Relaxed structures: ZnGa4As4S

In ZnGa4As4S, one As atom in 16 (site 3 of 4) was replaced by Ge or Te. All runs used one cell of 40 atoms, in which the atoms and the lattice relaxed.

Ge substituting for As (site 3 of 4) in ZnGa4As4S (R3m), 1 in 16, relaxed in r2SCAN:
{"group": "R3m", "cell": {"a": 7.937, "c": 48.798}, "sites": [["As", "3a", 0, 0, 0.0496], ["As", "3a", 0, 0, 0.4499], ["As", "3a", 0, 0, 0.8516], ["As", "9b", 0.0002, 0.5001, 0.4505], ["As", "9b", 0.0005, 0.5003, 0.8511], ["As", "9b", 0.167, 0.3341, 0.3824], ["As", "9b", 0.168, 0.3359, 0.5858], ["Ga", "3a", 0, 0, 0.2025], ["Ga", "3a", 0, 0, 0.3996], ["Ga", "3a", 0, 0, 0.6016], ["Ga", "3a", 0, 0, 0.8013], ["Ga", "9b", 0.0004, 0.5002, 0.4001], ["Ga", "9b", 0.0011, 0.5006, 0.2019], ["Ga", "9b", 0.1674, 0.3348, 0.1343], ["Ga", "9b", 0.17, 0.34, 0.9355], ["Ge", "3a", 0, 0, 0.2518], ["S", "3a", 0, 0, 0.6495], ["S", "9b", 0.0019, 0.501, 0.6502], ["Zn", "3a", 0, 0, 0], ["Zn", "9b", 0.0001, 0.5001, 0.9994]]}

Ge substituting for As (site 3 of 4) in ZnGa4As4S (R3m), 1 in 16, relaxed in PBEsol:
{"group": "R3m", "cell": {"a": 7.919, "c": 48.67}, "sites": [["As", "3a", 0, 0, 0.0494], ["As", "3a", 0, 0, 0.4497], ["As", "3a", 0, 0, 0.8517], ["As", "9b", 0.0003, 0.5001, 0.4504], ["As", "9b", 0.0005, 0.5003, 0.8511], ["As", "9b", 0.1671, 0.3342, 0.3822], ["As", "9b", 0.1682, 0.3363, 0.5859], ["Ga", "3a", 0, 0, 0.2025], ["Ga", "3a", 0, 0, 0.3994], ["Ga", "3a", 0, 0, 0.6017], ["Ga", "3a", 0, 0, 0.8013], ["Ga", "9b", 0.0004, 0.5002, 0.4], ["Ga", "9b", 0.0012, 0.5006, 0.202], ["Ga", "9b", 0.1675, 0.3349, 0.1343], ["Ga", "9b", 0.1701, 0.3402, 0.9358], ["Ge", "3a", 0, 0, 0.2519], ["S", "3a", 0, 0, 0.6498], ["S", "9b", 0.0019, 0.5009, 0.6505], ["Zn", "3a", 0, 0, 0.9998], ["Zn", "9b", 0.1667, 0.3334, 0.3325]]}

Te substituting for As (site 3 of 4) in ZnGa4As4S (R3m), 1 in 16, relaxed in r2SCAN:
{"group": "R3m", "cell": {"a": 8.035, "c": 48.771}, "sites": [["As", "3a", 0, 0, 0.0505], ["As", "3a", 0, 0, 0.4498], ["As", "3a", 0, 0, 0.8512], ["As", "9b", 0.0003, 0.5002, 0.4506], ["As", "9b", 0.0026, 0.5013, 0.2522], ["As", "9b", 0.167, 0.3339, 0.3831], ["As", "9b", 0.1694, 0.3388, 0.1842], ["Ga", "3a", 0, 0, 0.196], ["Ga", "3a", 0, 0, 0.3992], ["Ga", "3a", 0, 0, 0.6025], ["Ga", "3a", 0, 0, 0.8003], ["Ga", "9b", 0.0007, 0.5003, 0.3999], ["Ga", "9b", 0.0256, 0.5128, 0.6038], ["Ga", "9b", 0.1676, 0.3352, 0.1332], ["Ga", "9b", 0.1678, 0.3356, 0.5345], ["S", "3a", 0, 0, 0.6501], ["S", "9b", 0.0019, 0.5009, 0.651], ["Te", "3a", 0, 0, 0.252], ["Zn", "3a", 0, 0, 0.0013], ["Zn", "9b", 0.168, 0.336, 0.3337]]}

Te substituting for As (site 3 of 4) in ZnGa4As4S (R3m), 1 in 16, relaxed in PBEsol:
{"group": "R3m", "cell": {"a": 8.016, "c": 48.636}, "sites": [["As", "3a", 0, 0, 0.1489], ["As", "3a", 0, 0, 0.5504], ["As", "3a", 0, 0, 0.9497], ["As", "9b", 0.0006, 0.5003, 0.9504], ["As", "9b", 0.006, 0.503, 0.1492], ["As", "9b", 0.1667, 0.3335, 0.8828], ["As", "9b", 0.1682, 0.3365, 0.081], ["Ga", "3a", 0, 0, 0.1998], ["Ga", "3a", 0, 0, 0.3971], ["Ga", "3a", 0, 0, 0.601], ["Ga", "3a", 0, 0, 0.8041], ["Ga", "9b", 0.002, 0.501, 0.2002], ["Ga", "9b", 0.0025, 0.5012, 0.7988], ["Ga", "9b", 0.167, 0.334, 0.9336], ["Ga", "9b", 0.1791, 0.3582, 0.7293], ["S", "3a", 0, 0, 0.3494], ["S", "9b", 0.1674, 0.3349, 0.682], ["Te", "3a", 0, 0, 0.7481], ["Zn", "3a", 0, 0, 0.999], ["Zn", "9b", 0.0024, 0.5012, 0.9998]]}

Te substituting for As (site 3 of 4) in ZnGa4As4S (R3m), 1 in 16, relaxed in r2SCAN+D3(BJ)-ATM:
{"group": "R3m", "cell": {"a": 8.004, "c": 48.57}, "sites": [["As", "3a", 0, 0, 0.1487], ["As", "3a", 0, 0, 0.5503], ["As", "3a", 0, 0, 0.9495], ["As", "9b", 0.0007, 0.5003, 0.9503], ["As", "9b", 0.0057, 0.5028, 0.1492], ["As", "9b", 0.1668, 0.3337, 0.8827], ["As", "9b", 0.1681, 0.3362, 0.0811], ["Ga", "3a", 0, 0, 0.1996], ["Ga", "3a", 0, 0, 0.3976], ["Ga", "3a", 0, 0, 0.6009], ["Ga", "3a", 0, 0, 0.8041], ["Ga", "9b", 0.0019, 0.501, 0.2001], ["Ga", "9b", 0.0021, 0.501, 0.7988], ["Ga", "9b", 0.167, 0.334, 0.9335], ["Ga", "9b", 0.1795, 0.3589, 0.7295], ["S", "3a", 0, 0, 0.3499], ["S", "9b", 0.1675, 0.335, 0.6823], ["Te", "3a", 0, 0, 0.748], ["Zn", "3a", 0, 0, 0.9988], ["Zn", "9b", 0.0026, 0.5013, 0.9997]]}
